Relaxed point defects in Cs4TaPV2N8 (I-42d)

Each is one defect in a periodic cell, named by the atoms that it adds and removes. Nearby atoms may have rearranged, and its site needn't be the most stable one. Unless it was free, the lattice is the bulk crystal's, which may come from another functional.

One N vacancy (Cs16N31P4Ta4V8, charge +1), loosely relaxed in r2SCAN+rVV10:
63
Lattice="4.1307 -4.1307 8.2433 -4.1307 4.1307 8.2433 -8.2614 -8.2614 0" pbc="T T T"
P -4.179 -4.181 0.045
N -6.983 -7.196 1.045
N -3.336 -3.124 1.002
N -1.216 -1.008 1.072
V -5.957 -6.201 2.068
V -2.31 -2.081 2.075
N -6.943 -5.04 2.934
N -1.235 -3.14 3.04
N -4.909 -7.195 3.098
N -3.287 -1.037 3.179
Cs -0.016 -0.024 3.98
Ta -0.002 -4.135 4.144
P -4.137 0.002 4.132
Cs -4.117 -4.126 4.302
N -5.224 -9.057 5.022
N -3.104 -7.418 5.069
N -5.186 -0.825 5.087
N -3.098 0.845 5.085
N -9.208 -5.396 5.159
N -7.262 -2.902 5.2
N 0.999 -2.895 5.222
N -0.962 -5.392 5.252
V -6.191 -10.083 6.179
V -2.074 -6.444 6.199
Cs -6.209 -6.325 6.176
Cs -2.082 -1.931 6.202
V -6.199 -1.839 6.198
V -2.053 1.838 6.169
N -5.099 -11.163 7.122
N -3.141 -5.364 7.148
N -5.13 -2.925 7.134
N -3.114 2.939 7.122
N -7.218 -9.104 7.292
N -1.116 -7.5 7.334
N -7.267 -0.908 7.34
N -1.026 0.843 7.268
Cs -8.256 -4.149 8.09
Cs 0.005 -4.114 8.107
Ta -4.129 -4.133 8.249
P -0.003 0 8.239
Cs -4.167 -8.25 8.374
Cs -4.108 0.015 8.386
N -7.431 -7.223 9.196
N -0.853 -1.033 9.182
N -5.371 -5.125 9.336
N -2.905 -3.121 9.338
Cs -10.202 -6.194 10.309
V -6.432 -6.201 10.302
Cs -1.955 -6.129 10.322
V -1.831 -2.056 10.312
Cs -6.265 -2.044 10.305
Cs 1.929 -2.046 10.307
N -5.343 -7.264 11.269
N -2.909 -0.984 11.273
N -7.418 -5.175 11.419
N -0.837 -3.098 11.406
Cs -4.124 -4.132 12.23
Ta -4.112 -8.257 12.343
P -8.257 -4.132 12.358
Cs -0.023 -0.026 12.516
Cs -6.232 -6.087 14.358
Cs -2.086 -2.211 14.47
Ta -8.258 -8.258 16.476

One Cs vacancy (Cs15N32P4Ta4V8, charge -1), loosely relaxed in r2SCAN+rVV10:
63
Lattice="4.1307 -4.1307 8.2433 -4.1307 4.1307 8.2433 -8.2614 -8.2614 0" pbc="T T T"
N -4.965 -5.185 0.933
N -3.326 -3.085 0.959
N -7.037 -7.225 1.066
N -1.246 -1.027 1.053
V -5.969 -6.18 2.061
V -2.297 -2.079 2.055
N -7.016 -5.062 2.998
N -1.227 -3.186 2.982
N -4.958 -7.216 3.157
N -3.298 -1.061 3.178
Cs -4.122 -4.13 4.323
N -5.204 -0.829 5.048
N -5.159 -9.106 5.064
N -3.085 -7.43 5.068
N -3.131 0.845 5.085
N -0.982 -5.377 5.215
N -9.285 -5.335 5.202
N -7.287 -2.876 5.221
N 1.023 -2.925 5.203
Cs -6.39 -6.458 5.987
Cs -1.887 -1.807 5.974
V -6.196 -10.091 6.175
V -2.068 -6.44 6.181
V -6.191 -1.821 6.186
V -2.062 1.827 6.17
N -5.116 -11.183 7.116
N -3.148 -5.377 7.139
N -5.109 -2.899 7.123
N -3.13 2.906 7.143
N -7.224 -9.12 7.305
N -1.044 -7.443 7.276
N -7.202 -0.825 7.301
N -1.023 0.84 7.275
Cs -8.283 -4.215 8.11
Cs 0.023 -4.069 8.108
Ta -4.131 -4.134 8.222
P -0.002 -0.003 8.254
Cs -4.238 -8.243 8.384
Cs -4.016 -0.031 8.384
N -7.444 -7.213 9.2
N -0.842 -1.048 9.186
N -5.375 -5.109 9.323
N -2.892 -3.145 9.319
V -6.443 -6.189 10.292
Cs -1.937 -6.21 10.285
V -1.82 -2.076 10.296
Cs -6.332 -2.031 10.276
Cs 2.18 -2.303 10.533
Cs -10.457 -5.949 10.551
N -5.348 -7.242 11.258
N -2.904 -1.02 11.271
N -7.424 -5.16 11.402
N -0.829 -3.115 11.38
Cs -4.134 -4.133 12.211
Cs -8.258 -8.257 12.411
Ta -4.136 -8.236 12.359
P -8.256 -4.126 12.358
P -0.009 -4.142 12.358
Ta -4.126 -0.019 12.356
Cs -6.237 -6.07 14.44
Cs -2.039 -2.191 14.447
P -4.134 -4.133 16.483
Ta -0.001 -0.001 16.473

One Ta vacancy (Cs16N32P4Ta3V8, charge -5), loosely relaxed in r2SCAN+rVV10:
63
Lattice="4.1307 -4.1307 8.2433 -4.1307 4.1307 8.2433 -8.2614 -8.2614 0" pbc="T T T"
N -4.912 -5.213 0.866
N -3.383 -3.033 0.894
N -6.978 -7.142 1.247
N -1.352 -1.071 1.221
V -5.966 -6.138 2.079
V -2.298 -2.116 2.081
N -1.162 -3.319 2.938
N -7.029 -4.925 3.008
N -4.892 -7.078 3.268
N -3.336 -1.21 3.33
Cs -0.015 0 4.009
P -4.216 -8.273 4.118
P -4.051 0.005 4.116
Cs -4.128 -4.138 4.261
N -5.316 -9.115 4.933
N -2.996 0.882 4.95
N -1.113 -5.483 5.135
N -5.153 -0.666 5.143
N -3.151 -7.592 5.177
N -7.214 -2.743 5.178
N -9.096 -5.242 5.283
N 0.823 -3.008 5.278
V -6.252 -10.137 6.171
V -2.128 -6.519 6.178
Cs -6.224 -6.357 6.172
Cs -2.046 -1.914 6.171
V -6.136 -1.738 6.183
V -2.006 1.872 6.172
N -5.229 -11.107 7.025
N -3.201 -5.414 7.147
N -5.041 -2.867 7.101
N -2.999 2.822 7.081
N -1.076 -7.493 7.24
N -7.128 -0.775 7.312
N -1.027 0.785 7.314
N -7.179 -9.085 7.392
Cs -0.054 -4.213 8.051
Cs -8.209 -4.054 8.056
Ta -4.137 -4.132 8.226
P 0.005 -0.006 8.263
Cs -4.153 -8.212 8.443
Cs -4.07 -0.065 8.439
N -7.475 -7.188 9.233
N -0.828 -1.059 9.217
N -5.423 -5.061 9.299
N -2.866 -3.187 9.303
Cs -10.498 -5.888 9.991
Cs 2.229 -2.354 9.982
Cs -1.895 -6.153 10.35
V -6.483 -6.145 10.298
Cs -6.359 -2.093 10.319
V -1.779 -2.125 10.298
N -5.405 -7.177 11.284
N -7.495 -5.11 11.338
N -0.74 -3.192 11.276
N -2.826 -1.111 11.334
Cs -8.256 -8.263 12.3
Ta -4.121 -8.141 12.373
Cs -4.146 -4.122 12.369
Ta -4.137 -0.116 12.364
Cs -6.557 -6.385 14.729
Cs -1.688 -1.854 14.753
P -4.127 -4.127 16.465

One Ta vacancy (Cs16N32P4Ta3V8, charge -4, atomic moments summing to 0.7 μB), loosely relaxed in r2SCAN+rVV10:
63
Lattice="4.1307 -4.1307 8.2433 -4.1307 4.1307 8.2433 -8.2614 -8.2614 0" pbc="T T T"
N -4.914 -5.188 0.88
N -3.389 -3.047 0.907
N -6.934 -7.141 1.213
N -1.374 -1.068 1.215
V -5.96 -6.13 2.09
V -2.3 -2.117 2.092
N -1.159 -3.303 2.945
N -7.043 -4.947 3.008
N -4.918 -7.102 3.272
N -3.333 -1.212 3.337
Cs -0.011 0.002 4.01
P -4.207 -8.281 4.118
P -4.056 0.004 4.116
Cs -4.131 -4.135 4.278
N -5.286 -9.13 4.949
N -3.001 0.883 4.95
N -1.11 -5.475 5.142
N -5.155 -0.673 5.142
N -3.147 -7.567 5.157
N -7.204 -2.751 5.174
N -9.116 -5.23 5.282
N 0.842 -3.015 5.275
V -6.252 -10.139 6.176
V -2.127 -6.508 6.176
Cs -6.23 -6.348 6.182
Cs -2.039 -1.916 6.178
V -6.137 -1.745 6.181
V -2.011 1.872 6.172
N -5.228 -11.093 7.052
N -3.197 -5.413 7.143
N -5.043 -2.866 7.101
N -3.01 2.805 7.092
N -1.074 -7.498 7.238
N -7.13 -0.767 7.309
N -1.02 0.799 7.316
N -7.199 -9.09 7.373
Cs -0.051 -4.194 8.054
Cs -8.214 -4.057 8.054
Ta -4.136 -4.131 8.224
P -0.001 -0.005 8.266
Cs -4.155 -8.216 8.436
Cs -4.071 -0.055 8.43
N -7.465 -7.198 9.231
N -0.829 -1.057 9.217
N -5.418 -5.065 9.298
N -2.871 -3.184 9.303
Cs -10.484 -5.911 10.009
Cs 2.21 -2.33 10.011
V -6.475 -6.147 10.294
Cs -1.918 -6.145 10.345
Cs -6.338 -2.1 10.316
V -1.784 -2.125 10.297
N -5.401 -7.175 11.283
N -7.488 -5.109 11.337
N -0.743 -3.194 11.278
N -2.832 -1.112 11.331
Cs 0.001 -0.006 12.285
Ta -4.124 -8.142 12.375
Cs -4.139 -4.126 12.374
Ta -4.133 -0.112 12.365
Cs -6.562 -6.402 14.701
Cs -1.695 -1.858 14.715
P -4.123 -4.125 16.45

One V vacancy (Cs16N32P4Ta4V7, charge -5), loosely relaxed in r2SCAN+rVV10:
63
Lattice="4.1307 -4.1307 8.2433 -4.1307 4.1307 8.2433 -8.2614 -8.2614 0" pbc="T T T"
N -7.215 -7.321 0.798
N -3.293 -2.787 0.792
N -4.903 -4.95 0.855
N -1.332 -0.756 1.317
V -2.308 -2.013 2.049
N -1.208 -3.249 2.794
N -4.874 -7.345 3.19
N -3.383 -1.204 3.272
N -7.148 -4.93 3.409
Cs -7.784 -7.814 3.715
Cs -4.395 -4.494 3.994
P -4.126 -0.04 4.118
N 0.905 -2.753 5.047
N -3.048 0.806 4.983
N -3.003 -7.505 5.121
N -1.046 -5.263 5.116
N -5.223 -0.753 5.076
N -5.088 -9.15 5.17
N -9.375 -5.289 5.418
N -7.455 -2.609 5.376
Cs -2.084 -1.985 5.95
V -2.017 -6.43 6.142
V -6.209 -10.107 6.151
V -6.175 -1.767 6.239
V -2.09 1.751 6.223
Cs -6.179 -6.355 6.414
N 3 -3.104 6.943
N -0.801 -7.363 7.024
N -5.072 -2.959 7.087
N -3.086 -5.438 7.227
N -1.059 0.674 7.257
N -3.267 2.582 7.26
N -7.175 -9.152 7.366
N -6.918 -0.662 7.421
Cs -0.015 -4.094 8.003
Ta -4.124 -4.168 8.235
P 0.005 -0.052 8.245
Cs -8.579 -3.788 8.44
Cs -4.045 -0.12 8.372
Cs -3.721 -8.589 8.743
N -7.509 -7.211 9.188
N -0.811 -1.097 9.212
N -2.902 -3.153 9.327
N -5.385 -5.087 9.355
Cs -10.192 -6.192 10.293
V -6.444 -6.231 10.306
Cs -6.378 -2.05 10.274
V -1.811 -2.103 10.301
Cs 1.937 -2.063 10.332
Cs -1.878 -6.184 10.352
N -5.395 -7.339 11.191
N -0.794 -3.149 11.341
N -2.842 -1.015 11.287
N -7.366 -5.315 11.524
Cs -4.169 -4.121 12.198
Ta -4.139 0.038 12.272
P -8.229 -4.161 12.375
Cs 0.019 -0.019 12.513
Ta -4.246 -8.128 12.569
Cs -6.263 -6.008 14.449
Cs -2.066 -2.196 14.373
Ta -0.124 -0.112 16.416
P -4.044 -4.021 16.451

One V vacancy (Cs16N32P4Ta4V7, charge -4, atomic moments summing to 0.7 μB), loosely relaxed in r2SCAN+rVV10:
63
Lattice="4.1307 -4.1307 8.2433 -4.1307 4.1307 8.2433 -8.2614 -8.2614 0" pbc="T T T"
N -7.174 -7.35 0.814
N -4.901 -4.99 0.85
N -3.281 -2.824 0.795
N -1.302 -0.788 1.306
V -2.304 -2.022 2.047
N -1.219 -3.245 2.831
N -4.8 -7.452 3.101
N -3.387 -1.185 3.239
N -7.137 -4.993 3.377
Cs -7.856 -7.855 3.737
Cs -4.369 -4.418 4.009
Ta -0.017 -4.086 4.061
P -4.126 -0.03 4.102
N -3.04 0.811 4.964
N -3.03 -7.481 5.132
N 0.911 -2.753 5.08
N -5.215 -0.753 5.062
N -5.119 -9.098 5.19
N -1.047 -5.261 5.153
N -7.41 -2.656 5.329
N -9.364 -5.282 5.401
Cs -2.102 -1.974 5.957
V -6.218 -10.098 6.183
V -2.021 -6.409 6.174
V -6.165 -1.771 6.213
V -2.089 1.757 6.206
Cs -6.21 -6.326 6.47
N 3.012 -3.067 6.972
N -0.832 -7.359 7.053
N -5.058 -2.94 7.081
N -3.086 -5.421 7.247
N -1.055 0.688 7.247
N -3.264 2.598 7.229
N -7.184 -9.151 7.387
N -6.956 -0.675 7.371
Cs -0.024 -4.105 8.034
Ta -4.126 -4.145 8.238
P -0.012 -0.044 8.249
Cs -8.532 -3.832 8.382
Cs -4.064 -0.107 8.363
Cs -3.704 -8.617 8.743
N -7.505 -7.198 9.181
N -0.832 -1.069 9.223
N -5.402 -5.078 9.347
N -2.921 -3.129 9.338
Cs -10.228 -6.221 10.29
V -6.431 -6.232 10.278
Cs -1.898 -6.16 10.325
V -1.826 -2.082 10.314
Cs 1.917 -2.058 10.316
Cs -6.364 -2.023 10.253
N -5.398 -7.311 11.194
N -0.803 -3.132 11.339
N -2.855 -1.006 11.311
N -7.395 -5.308 11.523
Cs -4.162 -4.11 12.193
P -8.188 -4.214 12.441
Ta -4.218 -8.159 12.535
Cs 0.013 -0.026 12.524
Cs -6.221 -6.016 14.443
Cs -2.071 -2.2 14.382
Ta -0.101 -0.106 16.419
P -4.049 -4.043 16.457

One P vacancy (Cs16N32P3Ta4V8, charge -5), loosely relaxed in r2SCAN+rVV10:
63
Lattice="4.1307 -4.1307 8.2433 -4.1307 4.1307 8.2433 -8.2614 -8.2614 0" pbc="T T T"
Ta -0.028 0.008 0.071
N -4.993 -5.163 0.895
N -3.307 -3.098 0.93
N -6.918 -7.389 1.134
N -1.417 -0.842 1.137
V -5.915 -6.221 2.049
V -2.323 -2.077 2.064
N -1.141 -3.13 2.894
N -7.004 -5.202 3.031
N -4.812 -7.135 3.104
N -3.353 -1.268 3.28
Cs -8.269 -8.247 3.88
P -4.116 -8.228 4.123
Ta -0.056 -4.151 4.133
Ta -8.194 -4.117 4.108
P -4.13 -0.076 4.116
Cs -4.138 -4.16 4.405
N -3.02 -7.407 5.044
N -9.483 -5.153 5.033
N -5.35 -0.804 4.969
N -5.221 -8.893 5.063
N 1.113 -3.041 5.107
N -3.131 0.643 5.135
N -1.17 -5.178 5.347
N -7.145 -3.067 5.359
V -6.089 -10.15 6.101
V -2.205 1.926 6.085
V -2.112 -6.422 6.212
V -6.15 -1.833 6.187
Cs -6.545 -6.589 6.522
Cs -1.695 -1.654 6.495
N -7.098 -9.349 7.123
N -9.399 -7.104 7.074
N -4.857 -2.68 7.076
N -4.903 -11.086 7.162
N -1.004 -7.43 7.248
N -3.328 -5.566 7.2
N -3.37 2.843 7.192
N -7.196 -0.851 7.312
Cs -0.005 -4.158 8.121
Cs -8.307 -4.086 8.081
Ta -4.159 -4.12 8.179
Cs -4.084 -8.289 8.397
Cs -4.09 -0.002 8.384
N -5.578 -4.802 9.215
N -2.849 -3.422 9.332
N -1.168 -1.151 9.407
N -7.165 -7.108 9.453
Cs -9.928 -6.486 10.02
Cs 1.664 -1.71 9.993
Cs -1.914 -6.221 10.324
Cs -6.327 -2.005 10.297
V -6.291 -6.052 10.368
V -1.933 -2.227 10.397
N -4.946 -7.01 11.221
N -0.65 -3.172 11.32
N -3.141 -1.284 11.432
N -7.428 -5.181 11.516
Cs -4.162 -4.128 12.203
Cs -0.04 -0.004 12.519
Cs -6.203 -6.06 14.374
Cs -2.073 -2.224 14.407
P -4.126 -4.136 16.46

One P vacancy (Cs16N32P3Ta4V8, charge -4, atomic moments summing to 0.7 μB), loosely relaxed in r2SCAN+rVV10:
63
Lattice="4.1307 -4.1307 8.2433 -4.1307 4.1307 8.2433 -8.2614 -8.2614 0" pbc="T T T"
Ta -0.032 0.009 0.063
N -4.983 -5.165 0.901
N -3.312 -3.091 0.924
N -6.936 -7.36 1.115
N -1.393 -0.868 1.135
V -5.911 -6.222 2.043
V -2.321 -2.084 2.06
N -1.166 -3.147 2.903
N -6.98 -5.207 3.043
N -4.804 -7.171 3.073
N -3.348 -1.258 3.276
Cs -8.276 -8.241 3.87
P -4.107 -8.22 4.122
Ta -0.066 -4.155 4.135
Ta -8.183 -4.121 4.106
P -4.136 -0.086 4.109
Cs -4.141 -4.164 4.4
N -5.217 -8.914 5.043
N -3.037 -7.391 5.046
N -9.456 -5.165 5.038
N -5.326 -0.809 4.986
N 1.1 -3.021 5.084
N -3.128 0.683 5.095
N -1.159 -5.179 5.37
N -7.152 -3.05 5.354
V -6.102 -10.148 6.082
V -2.2 1.932 6.071
V -2.107 -6.418 6.223
V -6.152 -1.836 6.193
Cs -6.545 -6.573 6.523
Cs -1.716 -1.687 6.48
N -7.107 -9.324 7.102
N -4.875 -2.698 7.09
N -1.156 1.135 7.075
N -4.955 -11.105 7.157
N -3.323 -5.569 7.214
N -3.347 2.865 7.176
N -1.012 -7.435 7.252
N -7.196 -0.846 7.308
Cs 0.005 -4.156 8.133
Cs -8.297 -4.088 8.095
Ta -4.156 -4.123 8.19
Cs -4.074 -8.303 8.388
Cs -4.089 0.002 8.374
N -5.565 -4.807 9.249
N -2.832 -3.396 9.315
N -1.156 -1.124 9.424
N -7.186 -7.093 9.456
Cs -9.958 -6.456 10.047
Cs 1.67 -1.712 10.005
Cs -1.92 -6.234 10.316
Cs -6.317 -2 10.289
V -6.287 -6.057 10.381
V -1.935 -2.208 10.396
N -4.948 -7.039 11.203
N -0.674 -3.174 11.335
N -3.151 -1.281 11.425
N -7.392 -5.2 11.571
Cs -4.152 -4.131 12.218
Cs -0.04 -0.002 12.512
Cs -6.191 -6.075 14.384
Cs -2.082 -2.218 14.411
P -4.125 -4.138 16.46

One interstitial N atom (Cs16N33P4Ta4V8, charge +1), loosely relaxed in r2SCAN+rVV10:
65
Lattice="4.1307 -4.1307 8.2433 -4.1307 4.1307 8.2433 -8.2614 -8.2614 0" pbc="T T T"
N -5.001 -5.132 0.929
N -3.316 -3.066 0.942
N -7.053 -7.232 1.076
N -1.256 -0.969 1.077
V -5.974 -6.17 2.049
V -2.315 -2.041 2.05
N -7.046 -5.106 3.019
N -1.226 -3.109 3.003
N -4.953 -7.221 3.112
N -3.308 -1.025 3.177
Cs -8.269 -8.216 3.96
P -4.17 -8.231 4.131
Ta -0.001 -4.094 4.115
Cs -4.185 -4.083 4.281
N -5.215 -0.789 5.047
N -5.241 -9.009 5.088
N -3.123 -7.387 5.065
N -3.123 0.865 5.068
N -9.24 -5.371 5.226
N -0.985 -5.355 5.18
N -7.286 -2.866 5.193
N 0.977 -2.857 5.212
Cs -2.065 -1.895 6.123
V -6.214 -10.055 6.187
V -2.076 -6.389 6.152
Cs -6.215 -6.299 6.176
V -6.219 -1.787 6.159
V -2.087 1.845 6.176
N -3.112 -5.216 7.05
N -5.128 -11.138 7.114
N -5.087 -2.846 7.092
N -3.139 2.935 7.138
N -7.22 -9.06 7.32
N -1.063 -7.383 7.269
N -7.25 -0.812 7.276
N -1.07 0.835 7.277
Cs -8.379 -4.057 8.077
Cs -0.009 -4.097 8.095
Ta -4.15 -12.366 8.233
P -0.03 -8.225 8.225
Ta -4.084 -4.041 8.204
P -0.045 0.004 8.222
Cs -4.055 -8.341 8.369
Cs -4.113 0.022 8.359
N -7.51 -7.187 9.212
N -0.852 -1.023 9.193
N -4.955 -5.663 9.308
N -2.898 -3.097 9.304
N -5.769 -4.699 9.378
Cs -10.246 -6.162 10.318
Cs -1.901 -6.19 10.309
Cs 1.923 -2.051 10.298
V -1.826 -2.021 10.315
Cs -6.378 -1.899 10.302
V -6.552 -6.263 10.362
N -5.475 -7.308 11.349
N -2.898 -0.955 11.259
N -0.85 -3.071 11.386
N -7.495 -5.259 11.528
Cs -4.144 -4.068 12.226
Ta -4.142 -8.255 12.374
P -0.015 -4.106 12.352
Cs -0.051 -0.022 12.564
Cs -6.226 -6.027 14.364
Cs -2.098 -2.166 14.45

One interstitial N atom (Cs16N33P4Ta4V8, charge +3), loosely relaxed in r2SCAN+rVV10:
65
Lattice="4.1307 -4.1307 8.2433 -4.1307 4.1307 8.2433 -8.2614 -8.2614 0" pbc="T T T"
N -3.239 -3.277 0.811
N -5.102 -5.272 0.957
N -1.305 -1.017 1.095
N -7.158 -7.312 1.201
V -2.223 -2.055 2.137
V -6.095 -6.279 2.162
N -1.167 -3.16 2.98
N -7.054 -5.137 3.125
N -5.028 -7.282 3.156
N -3.304 -1.151 3.207
P -4.078 -0.021 4.143
Cs 0.009 -0.012 4.09
Cs -4.168 -4.163 4.229
Ta -8.282 -4.107 4.191
N -3.165 -7.386 5.045
N -5.172 -9.141 5.076
N -5.166 -0.843 5.077
N -3.029 0.777 5.082
N -1.025 -5.385 5.183
N 1.003 -2.943 5.215
N -9.281 -5.326 5.259
N -7.306 -2.816 5.325
V -2.178 -6.366 6.104
Cs -1.995 -2.051 6.143
V -6.18 -10.134 6.2
Cs -6.216 -6.338 6.227
V -6.135 -1.83 6.176
V -2.035 1.802 6.218
N -5.106 -11.24 7.12
N -3.21 -5.285 7.056
N -5.146 -2.818 7.216
N -3.116 2.852 7.194
N -7.188 -9.152 7.316
N -1.246 -7.447 7.299
N -0.963 0.821 7.285
N -7.184 -0.606 7.474
Cs 0.012 -4.158 8.105
Cs -8.3 -4.171 8.15
P -8.219 -8.296 8.265
P -0.423 -8.325 8.252
Ta -4.132 -4.115 8.267
N -6.5 0.217 8.278
Ta -4.146 4.079 8.253
Cs -4.183 -8.264 8.406
Cs -3.718 -0.11 8.418
N -7.387 -7.255 9.226
N -0.797 -1.076 9.213
N -5.35 -5.123 9.342
N -2.85 -3.185 9.348
V -6.416 -6.201 10.315
Cs -6.308 -2.118 10.341
V -1.771 -2.118 10.325
Cs 1.987 -2.094 10.308
Cs -10.184 -6.17 10.365
Cs -2.048 -6.13 10.369
N -5.32 -7.24 11.301
N -2.85 -1.062 11.308
N -7.41 -5.165 11.423
N -0.777 -3.149 11.417
Cs -4.172 -4.111 12.254
Cs -8.21 -8.281 12.432
P -8.294 -4.169 12.36
Ta -4.083 -0.043 12.363
Cs -1.927 -2.088 14.302
Cs -6.358 -6.133 14.368

One interstitial N atom (Cs16N33P4Ta4V8, charge -1), loosely relaxed in r2SCAN+rVV10:
65
Lattice="4.1307 -4.1307 8.2433 -4.1307 4.1307 8.2433 -8.2614 -8.2614 0" pbc="T T T"
N -4.964 -5.17 0.932
N -3.318 -3.073 0.922
N -1.295 -0.98 1.05
N -7.048 -7.361 1.134
V -2.323 -2.064 2.038
V -5.943 -6.235 2.071
N -4.826 -7.301 3.001
N -1.23 -3.135 2.986
N -3.323 -1.056 3.158
N -6.733 -5.538 3.547
Cs -0.048 0.038 3.944
Ta -0.019 -4.124 4.106
Cs -4.129 -4.121 4.265
N -5.238 -9.048 5.03
N -5.214 -0.82 5.039
N -3.118 -7.436 5.073
N -3.133 0.828 5.059
N -9.339 -5.358 5.177
N -1.018 -5.363 5.185
N -7.273 -2.87 5.157
N 0.978 -2.898 5.198
V -6.218 -10.069 6.164
V -2.081 -6.433 6.17
Cs -6.233 -6.306 6.245
Cs -2.099 -1.92 6.164
V -6.216 -1.828 6.153
V -2.109 1.838 6.159
N -5.129 -11.116 7.124
N -3.14 -5.35 7.138
N -5.142 -2.922 7.109
N -3.202 2.902 7.114
N -7.273 -9.097 7.261
N -1.042 -7.426 7.251
N -7.227 -0.827 7.273
N -1.076 0.845 7.274
Cs -8.299 -4.127 8.086
Cs -0.036 -4.129 8.077
Ta -4.153 -4.125 8.232
Ta 4.103 -4.118 8.236
P -0.04 0.01 8.223
Cs -4.2 -8.22 8.27
Cs -4.147 0.002 8.362
N -7.46 -7.23 9.184
N -0.882 -1.038 9.161
N -5.375 -5.117 9.342
N -2.928 -3.117 9.316
Cs 1.881 -2.025 10.246
Cs -10.233 -6.177 10.314
V -6.467 -6.196 10.305
Cs -1.965 -6.206 10.269
V -1.851 -2.056 10.291
Cs -6.338 -2.035 10.268
N -3.387 -9.003 10.713
N -2.919 -0.979 11.248
N -5.484 -7.192 11.394
N -7.445 -5.229 11.446
N -0.853 -3.096 11.373
Cs -4.152 -4.137 12.192
Ta -4.182 -8.253 12.321
P -8.266 -4.142 12.343
P -0.028 -4.134 12.338
Cs -0.033 0.001 12.508
Cs -6.23 -6.07 14.424
Cs -2.099 -2.193 14.409
P -4.147 -4.135 16.471

One interstitial N atom (Cs16N33P4Ta4V8, charge -3), loosely relaxed in r2SCAN+rVV10:
65
Lattice="4.1307 -4.1307 8.2433 -4.1307 4.1307 8.2433 -8.2614 -8.2614 0" pbc="T T T"
N -5.017 -5.137 0.941
N -3.301 -3.089 0.942
N -7.008 -7.264 1.042
N -1.234 -0.935 1.081
V -5.981 -6.183 2.044
V -2.32 -2.034 2.051
N -7.093 -5.147 3.001
N -1.232 -3.077 2.988
N -4.992 -7.21 3.134
N -3.331 -1.009 3.145
Cs -8.283 -8.209 3.962
P -4.148 -8.222 4.117
Ta 0.003 -4.099 4.129
Cs -4.12 -4.116 4.381
N -3.111 -7.397 5.047
N -5.216 -9.018 5.061
N -5.186 -0.886 5.074
N -3.109 0.799 5.093
N -9.284 -5.39 5.169
N -1.05 -5.294 5.24
N -7.293 -2.946 5.221
N 0.974 -2.785 5.213
V -6.222 -10.02 6.177
V -2.122 -6.362 6.212
V -6.167 -1.882 6.21
Cs -2.075 -1.92 6.2
V -2.105 1.83 6.162
Cs -6.175 -6.25 6.263
N -5.123 -11.093 7.133
N -3.211 -5.331 7.108
N -5.099 -2.982 7.073
N -3.181 2.954 7.08
N -7.22 -9.014 7.307
N -1.046 -7.421 7.271
N -7.239 -0.871 7.314
N -1.065 0.884 7.284
Cs 0.196 -4.203 7.954
Cs -8.261 -4.085 8.102
Ta -4.149 -12.353 8.209
P -0.014 -8.248 8.219
P -0.072 -0.003 8.252
Cs -4.25 0.17 8.319
Cs -4.144 -8.228 8.402
Ta -3.988 -3.943 8.483
N -0.954 -1.082 9.094
N -7.502 -7.21 9.229
N -2.108 -3.901 9.25
N -5.304 -5.082 9.405
N -3.828 -2.228 9.457
V -2.076 -2.276 10.028
Cs -10.242 -6.182 10.292
V -6.442 -6.164 10.302
Cs 1.792 -2.07 10.282
Cs -1.89 -6.359 10.404
Cs -6.438 -1.935 10.379
N -5.409 -7.262 11.274
N -7.468 -5.164 11.415
N -0.919 -3.003 11.545
N -2.845 -0.951 11.48
Cs -4.161 -4.092 12.229
P -0.079 -4.097 12.338
Ta -4.163 -8.267 12.36
Cs -0.124 -0.042 12.425
Cs -2.074 -2.24 14.29
Cs -6.254 -6.045 14.373

One interstitial N atom (Cs16N33P4Ta4V8, charge +2, atomic moments summing to 0.7 μB), loosely relaxed in r2SCAN+rVV10:
65
Lattice="4.1307 -4.1307 8.2433 -4.1307 4.1307 8.2433 -8.2614 -8.2614 0" pbc="T T T"
N -3.237 -3.267 0.835
N -5.13 -5.244 0.938
N -1.299 -1.011 1.11
N -7.154 -7.305 1.194
V -6.08 -6.253 2.14
V -2.258 -2.082 2.118
N -1.167 -3.156 2.993
N -7.049 -5.126 3.13
N -5.028 -7.274 3.153
N -3.318 -1.158 3.199
P -4.092 -0.038 4.146
Cs 0.007 -0.025 4.059
Cs -4.171 -4.15 4.243
Ta -8.284 -4.1 4.188
N -3.159 -7.385 5.045
N -5.167 -9.139 5.072
N -5.173 -0.851 5.081
N -3.035 0.774 5.076
N -1.023 -5.378 5.19
N 1.004 -2.936 5.216
N -9.282 -5.33 5.25
N -7.328 -2.805 5.33
V -2.166 -6.378 6.125
Cs -2.011 -2.054 6.142
V -6.174 -10.136 6.196
Cs -6.208 -6.333 6.226
V -6.168 -1.812 6.203
V -2.038 1.799 6.211
N -5.103 -11.244 7.12
N -3.213 -5.289 7.061
N -5.152 -2.834 7.212
N -3.113 2.841 7.198
N -7.179 -9.153 7.321
N -1.251 -7.449 7.308
N -0.952 0.813 7.265
N -7.178 -0.622 7.458
Cs -8.299 -4.151 8.135
Cs 0.02 -4.193 8.096
P -0.351 -8.305 8.248
P -8.219 -8.299 8.26
Ta -4.139 -4.11 8.259
N -6.415 0.212 8.301
Ta -4.149 4.07 8.261
Cs -4.173 -8.273 8.417
Cs -3.7 -0.122 8.407
N -7.396 -7.249 9.219
N -0.793 -1.08 9.208
N -5.35 -5.126 9.345
N -2.852 -3.184 9.349
V -6.423 -6.199 10.312
Cs -6.329 -2.065 10.304
V -1.772 -2.118 10.325
Cs 1.984 -2.082 10.319
Cs -10.187 -6.178 10.378
Cs -2.027 -6.145 10.357
N -5.331 -7.243 11.299
N -2.848 -1.065 11.31
N -7.416 -5.165 11.418
N -0.777 -3.156 11.411
Cs -4.184 -4.102 12.279
Cs -8.214 -8.293 12.435
P -8.293 -4.155 12.355
Ta -4.091 -0.041 12.362
Cs -1.972 -2.131 14.333
Cs -6.339 -6.11 14.389
